Relaxed point defects in Rb2Ga2B2O7 (P21/c)

Each is one defect in a periodic cell, named by the atoms that it adds and removes. Nearby atoms may have rearranged, and its site needn't be the most stable one. Unless it was free, the lattice is the bulk crystal's, which may come from another functional.

One Ga vacancy (B16Ga15O56Rb16, net moment 1 μB), relaxed in r2SCAN:
103
Lattice="8.7433 -7.8055 0.0144 8.7433 7.8055 0.0144 14.5757 0 11.6175" pbc="T T T"
O 11.221 -0.149 0.186
O 2.653 0.273 0.329
O 10.851 3.284 0.298
B 11.556 -1.458 0.365
B 2.655 -1.029 0.78
B 6.962 -3.217 0.884
O 12.681 -1.944 0.911
O 3.81 -1.727 1.033
B 7.244 4.682 0.984
O 10.176 6.193 1.038
Ga 5.432 -0.846 1.239
Ga 14.208 -0.967 1.339
O 7.461 -4.317 1.448
Rb 8.579 0.999 1.473
Rb 17.385 1.091 1.467
O 8.272 3.904 1.472
Ga 10.046 4.412 1.533
O 6.71 -2.077 1.648
Rb 12.928 -4.773 1.769
Rb 13.258 2.899 1.823
O 15.351 -2.283 1.876
O 5.345 0.398 2.561
O 13.944 0.213 2.681
O 10.809 4.202 3.163
O 10.819 -3.554 3.51
O 9.605 1.572 3.948
Rb 11.577 -0.852 4.016
Rb 20.362 -0.93 4.017
O 18.307 1.629 4.033
Rb 16.296 4.744 4.091
O 7.875 0.004 4.225
Ga 6.097 0.486 4.209
O 16.575 0.041 4.279
Ga 14.789 0.495 4.262
Rb 16.108 -2.953 4.371
Ga 10.633 2.989 4.495
O 14.644 2.27 4.736
O 14.697 -5.556 4.776
B 8.899 0.736 4.782
B 17.614 0.748 4.835
Ga 19.426 2.884 4.75
O 12.263 2.206 4.894
O 21.067 2.072 4.979
B 13.485 -5.007 5.121
B 13.453 2.862 5.103
O 13.972 -0.587 5.52
O 22.764 -0.63 5.454
O 13.502 -3.717 5.586
O 13.547 4.111 5.65
O 18.453 -4.074 5.924
O 9.312 0.577 6.081
O 18.063 0.554 6.117
O 18.656 3.557 6.277
B 18.549 -2.835 6.498
O 19.726 -2.145 6.63
B 18.654 4.898 6.591
O 11.071 -2.186 6.729
B 23.151 -0.774 6.761
B 14.426 -0.734 6.804
O 17.43 5.479 6.821
O 17.367 -2.288 6.967
Ga 12.717 -2.972 7.072
Ga 21.344 -2.945 7.052
Rb 15.955 -4.933 7.321
Ga 25.989 -0.553 7.337
O 24.211 -0.09 7.317
O 15.459 0.019 7.317
Rb 15.932 2.924 7.25
Ga 17.225 -0.493 7.387
O 22.375 -1.536 7.603
Rb 11.693 0.935 7.575
O 13.771 -1.591 7.651
Rb 20.445 0.921 7.651
O 21.063 -4.159 8.363
O 21.391 3.608 8.42
O 26.801 -0.339 8.952
O 17.952 -0.21 9.027
Rb 19.064 4.87 9.707
O 23.653 -3.858 9.889
Rb 18.72 -2.895 9.854
O 25.332 2.052 9.89
Ga 21.871 -4.379 9.973
O 16.52 2.208 10.017
Rb 23.12 -0.951 10.134
Ga 22.137 3.472 10.066
O 23.924 3.913 10.138
Rb 14.667 -0.864 10.15
O 21.77 -6.168 10.4
B 24.751 -4.413 10.424
Ga 26.552 0.783 10.354
Ga 17.86 0.991 10.376
O 21.832 1.731 10.605
O 19.436 1.952 10.567
O 28.14 1.646 10.74
B 24.875 3.074 10.677
B 20.578 1.219 10.837
B 29.369 1.045 10.897
O 21.152 -3.174 11.157
O 20.504 -0.077 11.261
O 21.365 4.598 11.308
O 25.557 -3.722 11.379
O 25.131 -2.327 11.488
O 29.536 -0.181 11.485
